Relaxed structures from a DFT study of a Si dangling bond (backed by three C) near the interface of SiO2 on the polar faces of 4H-SiC

They can include metastable forms and reference structures, such as a clean host or a free molecule. Learned potentials proposed many of the starting structures, and made any amorphous part.

A reaction's end (C91FH7O63Si120), relaxed in r2SCAN:
282
Lattice="11.0972 0 0 -0.4268 11.089 0 -0.8096 0.6209 25.9901" pbc="T T T"
C 4.059 4.634 0.501
C 4.929 1.634 0.641
C 3.168 7.624 0.622
C 7.958 1.041 0.729
C 0.969 5.301 0.721
C 6.155 6.862 0.695
C 8.274 9.026 0.696
C 10.848 0.111 0.756
C 1.883 2.381 0.752
C 10.011 3.051 0.778
C 7.03 3.889 0.771
C 9.181 6.066 0.808
C 0.18 8.288 0.796
C 5.3 9.815 0.776
C 2.315 10.559 0.751
Si 3.623 2.897 1.227
Si 2.751 5.852 1.164
Si 6.593 2.174 1.341
Si 5.736 5.129 1.288
Si 7.851 7.32 1.345
Si 4.874 8.084 1.327
Si 1.893 8.817 1.335
Si 7.03 10.32 1.262
Si 1.456 0.66 1.371
Si 0.603 3.578 1.376
Si 8.735 4.316 1.383
Si -0.228 6.584 1.428
Si 9.98 9.498 1.37
Si 4.03 11.042 1.355
Si 9.63 1.364 1.487
C 2.747 5.842 3.12
C 6.591 2.15 3.229
C 3.616 2.897 3.157
C 5.725 5.111 3.19
C 7.872 7.318 3.229
C 4.875 8.071 3.211
C 1.901 8.804 3.225
C 7.03 10.311 3.185
C 4.031 11.035 3.235
C 1.465 0.667 3.253
C 9.598 1.387 3.323
C 0.616 3.608 3.256
C 8.732 4.355 3.256
C -0.225 6.571 3.282
C 9.997 9.52 3.252
Si 5.306 3.386 3.837
Si 2.337 4.125 3.815
Si 7.435 5.593 3.849
Si 4.445 6.34 3.818
Si 1.493 7.071 3.845
Si 6.588 8.57 3.83
Si 6.167 0.428 3.855
Si 3.181 1.177 3.851
Si 0.207 1.894 3.914
Si 8.295 2.631 3.884
Si 10.442 4.843 3.885
Si 9.578 7.803 3.882
Si 3.603 9.306 3.859
Si 0.615 10.025 3.874
Si 8.722 10.75 3.892
C 6.166 0.416 5.749
C 5.309 3.38 5.739
C 2.339 4.124 5.73
C 7.438 5.595 5.742
C 4.45 6.342 5.724
C 1.489 7.073 5.743
C 6.586 8.565 5.731
C 3.18 1.172 5.756
C 0.197 1.896 5.79
C 8.293 2.63 5.766
C 10.439 4.848 5.765
C 9.58 7.807 5.766
C 3.603 9.303 5.755
C 0.617 10.029 5.77
C 8.72 10.754 5.774
Si 1.478 0.668 6.4
Si 9.575 1.395 6.383
Si 6.581 2.137 6.375
Si 3.609 2.892 6.384
Si 0.636 3.628 6.378
Si 8.723 4.36 6.37
Si 5.725 5.11 6.358
Si 2.759 5.843 6.378
Si -0.221 6.578 6.368
Si 7.86 7.327 6.359
Si 4.88 8.066 6.368
Si 1.903 8.798 6.386
Si 10.006 9.531 6.395
Si 7.011 10.277 6.392
Si 4.033 11.026 6.387
C 8.726 4.358 8.248
C 5.721 5.112 8.244
C -0.218 6.583 8.246
C 7.857 7.334 8.236
C 1.475 0.671 8.292
C 9.573 1.393 8.257
C 6.577 2.127 8.259
C 3.609 2.887 8.286
C 0.64 3.629 8.258
C 2.755 5.843 8.278
C 4.882 8.065 8.264
C 1.903 8.798 8.278
C 10.006 9.537 8.28
C 7.01 10.28 8.285
C 4.03 11.022 8.286
Si 6.987 3.859 8.839
Si 9.156 6.115 8.826
Si 7.87 0.918 8.916
Si 4.878 1.653 8.941
Si 1.905 2.402 8.926
Si 10.035 3.108 8.853
Si 4.028 4.61 8.92
Si 1.048 5.347 8.91
Si 6.159 6.832 8.889
Si 3.184 7.567 8.917
Si 0.193 8.303 8.9
Si 8.292 9.047 8.904
Si 5.304 9.785 8.923
Si 2.327 10.524 8.917
Si -0.668 11.268 8.91
C 10.046 3.097 10.716
C 6.978 3.849 10.691
C 9.152 6.12 10.675
C 7.874 0.923 10.827
C 1.902 2.411 10.835
C 4.03 4.613 10.832
C 1.045 5.344 10.821
C 6.159 6.831 10.787
C 3.187 7.569 10.825
C 0.188 8.298 10.791
C 8.29 9.046 10.8
C 5.304 9.784 10.83
C 2.322 10.526 10.808
C -0.672 11.276 10.803
C 4.874 1.651 10.872
Si 8.725 4.355 11.109
Si 1.467 0.677 11.418
Si 5.765 5.094 11.397
Si -0.269 6.562 11.391
Si 7.873 7.301 11.394
Si 1.891 8.802 11.42
Si 10.008 9.545 11.403
Si 7.015 10.28 11.447
Si 9.582 1.427 11.459
Si 6.601 2.163 11.455
Si 3.595 2.903 11.508
Si 0.599 3.623 11.464
Si 2.755 5.847 11.462
Si 4.896 8.06 11.471
Si 4.017 10.998 11.488
C 8.732 4.34 12.833
C 1.473 0.678 13.275
C 5.807 5.08 13.277
C -0.296 6.536 13.29
C 7.891 7.272 13.291
C 1.87 8.793 13.301
C 10.011 9.56 13.274
C 7.015 10.28 13.336
C 9.581 1.454 13.44
C 6.617 2.173 13.386
C 0.56 3.628 13.423
C 2.763 5.871 13.384
C 4.913 8.051 13.416
C 4.014 10.977 13.413
C 3.578 2.924 13.473
Si 7.629 5.44 13.809
Si 8.35 2.88 13.893
Si 10.188 4.794 13.861
Si 4.548 6.296 13.943
Si 1.394 7.081 13.858
Si 9.584 7.818 13.857
Si 0.61 10.048 13.899
Si 8.723 10.78 13.941
Si 6.165 0.427 13.978
Si 3.16 1.148 13.974
Si 0.222 1.875 14.006
Si 5.348 3.409 13.967
Si 6.654 8.529 13.977
Si 3.552 9.208 14.049
Si 2.24 4.197 14.066
C 8.714 4.412 15.159
F 1.102 7.212 15.42
O 9.506 7.947 15.484
O 0.669 10.22 15.543
O 6.058 0.437 15.596
O 2.96 1.031 15.606
O 5.543 3.606 15.595
O 4.782 6.132 15.57
O 6.971 8.577 15.611
O 8.726 10.527 15.574
O 0.432 1.665 15.668
O 2.001 4.492 15.681
O 3.326 8.909 15.659
Si 8.473 9.017 16.144
Si 1.535 0.549 16.236
H 8.695 4.455 16.244
Si 5.192 4.879 16.532
H 10.407 1.759 17.107
Si 2.43 5.102 17.134
Si 3.104 8.229 17.138
Si 6.236 0.763 17.157
O 2.575 6.701 17.228
O 7.456 1.811 17.309
O 3.896 4.471 17.407
O 6.275 5.272 17.661
O 8.764 8.97 17.708
O 4.897 1.46 17.766
O 4.579 8.236 17.782
O 1.237 11.502 17.835
O 6.127 10.436 17.891
O 10.018 1.53 17.963
O 2.093 9.092 18.068
O 1.512 4.544 18.344
Si 8.611 2.164 18.387
O 8.737 3.785 18.518
O 8.968 6.489 18.699
Si 5.614 9.094 18.65
Si 8.41 7.994 18.943
Si 1.494 10.318 18.942
O 6.8 8.073 19.055
Si 4.568 2.216 19.168
O 3.003 2.582 19.322
Si 5.89 5.04 19.26
O 5.5 3.486 19.441
Si 8.714 5.086 19.485
Si 1.887 3.684 19.678
H 4.835 5.938 19.722
O 0.079 10.024 19.657
O 8.154 1.465 19.776
O 4.891 9.564 20.002
O 7.239 5.244 20.135
O 0.529 2.983 20.221
O 2.527 10.658 20.166
O 4.988 1.162 20.312
O 9.067 8.591 20.279
O 9.811 4.873 20.646
Si 4.073 10.764 20.683
Si -0.995 9.704 20.82
O 2.432 4.648 20.895
Si 8.664 1.173 21.276
Si -0.519 3.604 21.305
O 9.256 10.997 21.304
O 9.51 2.485 21.735
O 1.049 6.706 21.755
O -0.225 9.041 22.084
O 7.349 0.928 22.211
Si 1.646 5.255 22.183
O 4.515 10.665 22.24
O 0.403 4.227 22.509
Si 0.192 7.646 22.757
Si 5.622 11.526 23.072
O 9.961 6.805 23.2
O 2.526 5.524 23.515
O 5.223 1.578 23.832
O 8.83 4.464 24.095
O 1.138 7.918 24.051
O 4.099 3.703 24.219
O 9.766 2.035 24.315
O 5.08 5.99 24.31
O 3.934 8.181 24.265
O 6.675 8.249 24.274
O 2.386 10.116 24.33
O 8.708 10.377 24.328
O 6.161 10.659 24.313
O -0.002 11.24 24.327
O 2.621 1.583 24.361
Si 9.588 5.882 24.466
Si 3.676 5.18 24.606
Si 4.072 2.207 24.746
Si 5.32 7.514 24.816
Si 2.439 8.561 24.763
Si 7.316 9.672 24.833
Si 1.498 11.319 24.898
Si 9.631 11.628 24.882
Si 8.796 3.125 25.04
O 7.444 2.143 25.321
O -0.096 5.665 25.281
O 8.546 6.768 25.349
H 0.992 3.014 25.647
H 6.252 4.498 25.667
H -0.649 8.862 25.691
H 4.458 10.446 25.674

A reaction's end (C91FH9O63Si120), relaxed in HSE06:
284
Lattice="11.0972 0 0 -0.4268 11.089 0 -0.8096 0.6209 25.9901" pbc="T T T"
C 4.06 4.632 0.513
C 3.168 7.623 0.637
C 7.965 1.046 0.741
C 4.936 1.632 0.657
C 0.97 5.299 0.732
C 6.156 6.862 0.712
C 8.274 9.03 0.711
C 10.852 0.112 0.778
C 1.888 2.38 0.771
C 10.015 3.05 0.802
C 7.033 3.889 0.788
C 9.185 6.067 0.813
C 0.183 8.288 0.814
C 5.306 9.816 0.79
C 2.319 10.559 0.771
Si 3.629 2.896 1.242
Si 2.752 5.85 1.179
Si 5.737 5.128 1.302
Si 4.876 8.085 1.34
Si 7.035 10.326 1.28
Si 1.46 0.66 1.391
Si 6.598 2.174 1.36
Si 0.608 3.578 1.396
Si 8.738 4.318 1.399
Si -0.225 6.583 1.445
Si 7.854 7.32 1.356
Si 1.896 8.817 1.353
Si 9.982 9.498 1.386
Si 4.036 11.042 1.37
Si 9.634 1.364 1.509
C 2.752 5.841 3.13
C 6.595 2.149 3.244
C 3.622 2.896 3.168
C 5.728 5.11 3.201
C 7.877 7.317 3.238
C 4.878 8.071 3.222
C 1.906 8.803 3.239
C 7.035 10.311 3.197
C 4.036 11.034 3.248
C 1.47 0.666 3.268
C 9.603 1.386 3.341
C 0.621 3.607 3.271
C 8.737 4.355 3.27
C -0.22 6.57 3.296
C 10 9.519 3.265
Si 5.311 3.385 3.847
Si 2.343 4.124 3.825
Si 4.449 6.339 3.826
Si 6.593 8.57 3.838
Si 6.172 0.427 3.865
Si 3.186 1.177 3.861
Si 0.212 1.893 3.926
Si 8.3 2.631 3.895
Si 10.446 4.842 3.896
Si 7.438 5.593 3.857
Si 1.499 7.07 3.855
Si 9.582 7.802 3.892
Si 3.608 9.305 3.869
Si 0.619 10.024 3.884
Si 8.727 10.748 3.904
C 5.314 3.378 5.745
C 2.345 4.123 5.734
C 7.443 5.594 5.747
C 4.454 6.341 5.728
C 1.495 7.071 5.748
C 6.591 8.563 5.736
C 6.171 0.414 5.755
C 3.185 1.17 5.761
C 0.202 1.895 5.798
C 8.298 2.63 5.773
C 10.444 4.847 5.772
C 9.586 7.805 5.772
C 3.609 9.302 5.761
C 0.622 10.027 5.777
C 8.725 10.752 5.782
Si 1.483 0.666 6.404
Si 9.58 1.393 6.386
Si 6.587 2.135 6.377
Si 3.614 2.89 6.386
Si 0.642 3.627 6.381
Si 8.729 4.359 6.373
Si 5.73 5.109 6.359
Si 2.764 5.841 6.382
Si -0.214 6.576 6.37
Si 7.865 7.325 6.362
Si 4.886 8.065 6.37
Si 1.909 8.795 6.389
Si 10.012 9.529 6.399
Si 7.016 10.275 6.396
Si 4.038 11.024 6.39
C 8.733 4.356 8.249
C 5.727 5.111 8.24
C -0.21 6.58 8.245
C 7.863 7.331 8.236
C 1.48 0.669 8.291
C 9.578 1.389 8.256
C 6.582 2.124 8.257
C 3.615 2.884 8.283
C 0.647 3.627 8.257
C 2.76 5.84 8.278
C 4.888 8.063 8.263
C 1.909 8.796 8.278
C 10.013 9.533 8.282
C 7.016 10.278 8.286
C 4.036 11.02 8.284
Si 10.042 3.104 8.847
Si 6.993 3.856 8.832
Si 9.165 6.114 8.822
Si 7.875 0.917 8.914
Si 4.884 1.65 8.937
Si 1.911 2.4 8.923
Si 4.035 4.606 8.914
Si 1.054 5.345 8.91
Si 6.165 6.83 8.886
Si 3.191 7.564 8.913
Si 0.2 8.299 8.9
Si 8.298 9.044 8.902
Si 5.31 9.783 8.919
Si 2.334 10.522 8.912
Si -0.663 11.264 8.907
C 10.055 3.09 10.705
C 6.984 3.846 10.68
C 9.165 6.12 10.669
C 7.879 0.921 10.822
C 1.908 2.409 10.826
C 4.039 4.606 10.816
C 1.053 5.34 10.817
C 6.167 6.828 10.781
C 3.195 7.566 10.815
C 0.195 8.292 10.789
C 8.296 9.043 10.795
C 5.31 9.783 10.822
C 2.329 10.524 10.798
C -0.668 11.271 10.797
C 4.88 1.649 10.862
Si 8.734 4.352 11.086
Si 1.473 0.674 11.403
Si 6.605 2.163 11.446
Si 5.771 5.089 11.382
Si 2.767 5.84 11.447
Si -0.256 6.557 11.397
Si 7.883 7.296 11.383
Si 1.9 8.799 11.411
Si 10.014 9.539 11.391
Si 7.02 10.279 11.436
Si 9.588 1.424 11.45
Si 3.602 2.899 11.495
Si 0.603 3.62 11.457
Si 4.902 8.058 11.459
Si 4.023 10.997 11.476
C 8.743 4.335 12.807
C 1.475 0.675 13.259
C 5.817 5.077 13.259
C 2.788 5.854 13.347
C -0.282 6.527 13.301
C 7.902 7.264 13.281
C 1.882 8.797 13.28
C 10.016 9.552 13.264
C 7.02 10.277 13.326
C 9.582 1.448 13.425
C 6.618 2.175 13.375
C 0.563 3.624 13.408
C 4.92 8.053 13.398
C 4.021 10.979 13.397
C 3.582 2.918 13.452
Si 7.634 5.424 13.783
Si 9.596 7.809 13.829
Si 8.351 2.877 13.864
Si 10.19 4.783 13.853
Si 4.557 6.294 13.915
Si 1.433 7.071 13.882
Si 0.623 10.044 13.877
Si 8.729 10.773 13.922
Si 6.169 0.43 13.963
Si 3.161 1.145 13.956
Si 0.225 1.871 13.989
Si 5.345 3.413 13.956
Si 2.249 4.193 14.038
Si 6.663 8.523 13.951
Si 3.557 9.215 14.027
C 8.7 4.386 15.121
H 1.31 7.168 15.326
O 4.8 6.164 15.54
O 9.543 7.928 15.484
O 0.669 10.208 15.521
O 6.068 0.446 15.579
O 2.95 1.022 15.584
O 0.426 1.651 15.646
O 5.498 3.63 15.586
O 2.021 4.471 15.649
O 6.996 8.553 15.583
O 3.328 8.948 15.644
O 8.742 10.502 15.554
Si 8.475 9.006 16.129
Si 1.527 0.54 16.212
H 8.685 4.422 16.205
H 10.336 6.715 16.353
Si 5.17 4.915 16.516
F -0.312 5.931 16.62
Si 6.214 0.758 17.144
H 10.403 1.794 17.095
Si 2.377 5.144 17.088
O 2.457 6.758 17.078
Si 3.077 8.252 17.104
O 7.443 1.783 17.328
O 3.866 4.586 17.403
O 6.261 5.276 17.647
O 4.878 1.463 17.74
O 8.752 8.93 17.69
O 4.534 8.204 17.787
O 1.216 11.491 17.812
O 10.01 1.554 17.943
O 6.067 10.416 17.863
O 2.079 9.102 18.057
O 1.514 4.591 18.337
Si 8.602 2.164 18.387
O 8.703 3.783 18.518
Si 5.565 9.085 18.641
O 8.921 6.493 18.733
Si 1.475 10.322 18.932
Si 8.372 7.998 18.954
Si 4.542 2.219 19.138
O 6.766 8.09 19.052
Si 5.864 5.039 19.241
O 2.981 2.599 19.281
O 5.469 3.487 19.408
Si 8.681 5.076 19.492
Si 1.884 3.714 19.653
H 4.817 5.94 19.712
O 0.066 10.019 19.652
O 8.177 1.457 19.779
O 4.848 9.566 19.989
O 7.202 5.225 20.133
O 0.525 3.016 20.192
O 2.503 10.667 20.157
O 4.956 1.168 20.283
O 9.034 8.618 20.271
O 9.774 4.859 20.652
Si 4.049 10.775 20.671
Si -1.003 9.699 20.82
O 2.439 4.652 20.884
Si 8.676 1.17 21.281
Si -0.518 3.607 21.292
O 9.26 10.991 21.32
O 9.536 2.47 21.737
O 1.061 6.698 21.766
O -0.235 9.013 22.07
O 7.351 0.937 22.205
Si 1.657 5.245 22.178
O 4.515 10.69 22.22
O 0.411 4.223 22.49
Si 0.2 7.635 22.764
Si 5.626 11.531 23.064
O 9.978 6.792 23.223
O 2.534 5.496 23.516
O 5.229 1.572 23.844
O 1.149 7.922 24.05
O 8.835 4.462 24.129
O 4.12 3.7 24.242
O 9.76 2.032 24.338
O 5.075 5.995 24.326
O 3.935 8.186 24.286
O 6.676 8.248 24.303
O 6.167 10.652 24.294
O 2.631 1.582 24.383
O 2.382 10.117 24.351
O 8.712 10.379 24.358
O 0.001 11.251 24.353
Si 9.595 5.877 24.491
Si 3.68 5.174 24.617
Si 4.083 2.204 24.762
Si 5.317 7.516 24.836
Si 2.44 8.564 24.778
Si 7.314 9.676 24.847
Si 1.501 11.323 24.92
Si 9.633 11.63 24.907
Si 8.8 3.122 25.069
O -0.095 5.668 25.311
O 7.45 2.144 25.357
O 8.558 6.764 25.372
H 0.996 3.009 25.667
H 6.254 4.497 25.684
H -0.646 8.864 25.71
H 4.467 10.448 25.688

A reaction's end (C91FH9O63Si120), relaxed in HSE06:
284
Lattice="11.0972 0 0 -0.4268 11.089 0 -0.8096 0.6209 25.9901" pbc="T T T"
C 4.058 4.633 0.513
C 3.166 7.625 0.637
C 7.963 1.047 0.74
C 4.934 1.632 0.657
C 0.967 5.3 0.73
C 6.153 6.863 0.711
C 8.272 9.031 0.71
C 10.85 0.114 0.777
C 1.886 2.381 0.77
C 10.013 3.052 0.801
C 7.031 3.89 0.787
C 9.182 6.068 0.813
C 0.181 8.29 0.813
C 5.304 9.817 0.789
C 2.316 10.561 0.769
Si 3.627 2.896 1.241
Si 2.75 5.851 1.178
Si 5.734 5.129 1.301
Si 4.874 8.086 1.339
Si 7.032 10.327 1.278
Si 1.458 0.662 1.39
Si 6.596 2.175 1.359
Si 0.606 3.579 1.394
Si 8.735 4.319 1.398
Si -0.228 6.584 1.443
Si 7.852 7.322 1.355
Si 1.893 8.819 1.351
Si 9.98 9.5 1.385
Si 4.033 11.043 1.369
Si 9.632 1.365 1.507
C 2.748 5.842 3.128
C 6.592 2.151 3.243
C 3.619 2.897 3.167
C 5.725 5.111 3.2
C 7.873 7.319 3.237
C 4.875 8.072 3.221
C 1.903 8.805 3.237
C 7.032 10.313 3.195
C 4.033 11.035 3.246
C 1.467 0.667 3.267
C 9.6 1.387 3.339
C 0.618 3.608 3.269
C 8.733 4.356 3.269
C -0.224 6.571 3.295
C 9.997 9.521 3.264
Si 5.307 3.386 3.846
Si 2.34 4.125 3.824
Si 4.445 6.341 3.825
Si 6.589 8.572 3.836
Si 6.169 0.428 3.864
Si 3.183 1.178 3.86
Si 0.209 1.894 3.924
Si 8.296 2.632 3.893
Si 10.443 4.843 3.894
Si 7.435 5.594 3.856
Si 1.495 7.071 3.853
Si 9.579 7.803 3.89
Si 3.604 9.307 3.867
Si 0.616 10.025 3.883
Si 8.723 10.75 3.901
C 5.31 3.38 5.744
C 2.342 4.124 5.733
C 7.439 5.595 5.745
C 4.451 6.343 5.727
C 1.492 7.072 5.746
C 6.587 8.565 5.734
C 6.167 0.416 5.754
C 3.182 1.172 5.76
C 0.199 1.896 5.796
C 8.294 2.63 5.771
C 10.44 4.848 5.77
C 9.582 7.806 5.77
C 3.605 9.304 5.759
C 0.619 10.028 5.775
C 8.721 10.753 5.779
Si 1.48 0.667 6.402
Si 9.576 1.394 6.384
Si 6.582 2.136 6.376
Si 3.61 2.892 6.386
Si 0.638 3.628 6.379
Si 8.724 4.36 6.37
Si 5.726 5.11 6.358
Si 2.76 5.843 6.38
Si -0.218 6.577 6.367
Si 7.861 7.327 6.358
Si 4.882 8.066 6.368
Si 1.905 8.797 6.387
Si 10.007 9.531 6.396
Si 7.012 10.276 6.394
Si 4.034 11.025 6.389
C 8.728 4.356 8.246
C 5.722 5.112 8.24
C -0.215 6.582 8.242
C 7.858 7.334 8.232
C 1.477 0.67 8.29
C 9.574 1.391 8.254
C 6.577 2.125 8.257
C 3.611 2.886 8.284
C 0.643 3.628 8.254
C 2.756 5.842 8.276
C 4.883 8.065 8.261
C 1.905 8.797 8.276
C 10.008 9.536 8.278
C 7.011 10.28 8.283
C 4.032 11.021 8.284
Si 10.038 3.105 8.845
Si 6.987 3.857 8.83
Si 9.158 6.115 8.816
Si 7.872 0.918 8.912
Si 4.879 1.652 8.938
Si 1.907 2.402 8.922
Si 4.029 4.609 8.915
Si 1.05 5.346 8.905
Si 6.16 6.832 8.882
Si 3.186 7.566 8.911
Si 0.195 8.302 8.894
Si 8.293 9.046 8.898
Si 5.305 9.784 8.919
Si 2.329 10.523 8.912
Si -0.667 11.267 8.904
C 10.05 3.093 10.704
C 6.977 3.846 10.678
C 9.154 6.12 10.661
C 7.876 0.922 10.819
C 1.905 2.41 10.826
C 4.032 4.611 10.822
C 1.047 5.342 10.811
C 6.16 6.829 10.776
C 3.189 7.568 10.815
C 0.19 8.296 10.781
C 8.291 9.045 10.79
C 5.305 9.783 10.821
C 2.325 10.525 10.8
C -0.671 11.274 10.793
C 4.876 1.65 10.865
Si 8.727 4.353 11.083
Si 1.468 0.676 11.403
Si 9.584 1.425 11.449
Si 6.603 2.162 11.444
Si 5.767 5.093 11.382
Si 2.757 5.846 11.448
Si -0.267 6.56 11.375
Si 7.875 7.299 11.379
Si 1.893 8.8 11.408
Si 10.009 9.543 11.388
Si 7.016 10.28 11.434
Si 3.597 2.901 11.499
Si 0.6 3.621 11.453
Si 4.898 8.058 11.459
Si 4.019 10.997 11.479
C 8.734 4.336 12.805
C 1.474 0.677 13.258
C 5.812 5.079 13.257
C -0.295 6.53 13.27
C 7.893 7.266 13.27
C 1.872 8.791 13.286
C 10.013 9.557 13.256
C 7.016 10.278 13.321
C 9.58 1.451 13.424
C 6.62 2.172 13.37
C 0.561 3.627 13.407
C 2.767 5.869 13.366
C 4.916 8.048 13.398
C 4.016 10.975 13.402
C 3.58 2.924 13.458
Si 10.188 4.79 13.833
Si 7.634 5.435 13.781
Si 1.395 7.077 13.836
Si 9.585 7.813 13.833
Si 8.353 2.88 13.866
Si 5.353 3.41 13.948
Si 4.553 6.293 13.922
Si 0.612 10.047 13.879
Si 8.725 10.773 13.923
Si 6.167 0.427 13.965
Si 3.159 1.146 13.957
Si 0.222 1.872 13.989
Si 2.242 4.197 14.047
Si 6.658 8.525 13.952
Si 3.555 9.204 14.032
C 8.718 4.409 15.121
F 1.1 7.201 15.394
O 4.792 6.129 15.546
O 9.506 7.935 15.458
O 0.668 10.221 15.519
O 6.067 0.445 15.583
O 2.953 1.03 15.585
O 0.429 1.661 15.647
O 5.551 3.612 15.573
O 6.974 8.566 15.582
O 3.333 8.905 15.64
O 8.728 10.51 15.551
O 2.005 4.495 15.659
Si 8.473 9 16.116
Si 1.529 0.546 16.213
H 8.703 4.452 16.206
Si 5.196 4.88 16.511
Si 6.23 0.764 17.145
H 10.401 1.774 17.084
Si 2.437 5.107 17.109
Si 3.109 8.234 17.119
O 2.583 6.706 17.198
O 7.454 1.798 17.314
O 3.899 4.475 17.38
O 6.267 5.267 17.649
O 4.893 1.466 17.748
O 8.751 8.941 17.68
O 4.575 8.242 17.776
O 1.228 11.496 17.811
O 10.019 1.55 17.941
O 6.105 10.438 17.881
O 2.103 9.107 18.042
O 1.528 4.547 18.322
Si 8.611 2.161 18.381
O 8.717 3.781 18.513
Si 5.604 9.1 18.648
O 8.924 6.474 18.699
H 0.425 7.2 18.773
Si 8.396 7.988 18.93
Si 1.494 10.32 18.924
Si 4.557 2.215 19.149
O 6.791 8.09 19.059
Si 5.872 5.036 19.245
O 2.994 2.583 19.308
O 5.479 3.486 19.426
Si 8.686 5.074 19.486
H 0.551 7.045 19.487
Si 1.887 3.692 19.661
H 4.819 5.938 19.702
O 0.086 10.036 19.654
O 8.178 1.457 19.773
O 4.883 9.566 19.999
O 7.211 5.227 20.133
O 2.527 10.659 20.146
O 0.524 3.002 20.195
O 4.978 1.163 20.289
O 9.072 8.593 20.25
O 9.779 4.853 20.649
Si 4.068 10.769 20.671
Si -0.99 9.692 20.807
O 2.429 4.649 20.883
Si 8.676 1.159 21.273
Si -0.52 3.597 21.292
O 9.254 10.975 21.304
O 9.535 2.458 21.734
O 1.06 6.69 21.783
O -0.227 9.012 22.066
O 7.353 0.928 22.201
Si 1.653 5.234 22.185
O 4.515 10.683 22.226
O 0.406 4.212 22.492
Si 0.197 7.636 22.77
Si 5.627 11.529 23.064
O 9.972 6.797 23.224
O 2.531 5.484 23.521
O 5.229 1.571 23.841
O 8.831 4.463 24.126
O 1.144 7.923 24.057
O 4.129 3.7 24.245
O 9.756 2.034 24.338
O 5.073 5.997 24.325
O 3.932 8.187 24.286
O 6.673 8.25 24.302
O 6.168 10.656 24.299
O 2.631 1.584 24.381
O 2.379 10.119 24.35
O 8.713 10.378 24.358
O 0 11.255 24.35
Si 9.59 5.879 24.49
Si 3.681 5.172 24.619
Si 4.085 2.203 24.761
Si 5.314 7.518 24.835
Si 2.438 8.566 24.779
Si 7.314 9.677 24.846
Si 1.499 11.326 24.918
Si 9.632 11.631 24.905
Si 8.796 3.124 25.067
O -0.1 5.668 25.31
O 7.446 2.146 25.356
O 8.552 6.764 25.372
H 0.994 3.01 25.666
H 6.251 4.498 25.683
H -0.648 8.866 25.709
H 4.464 10.449 25.687
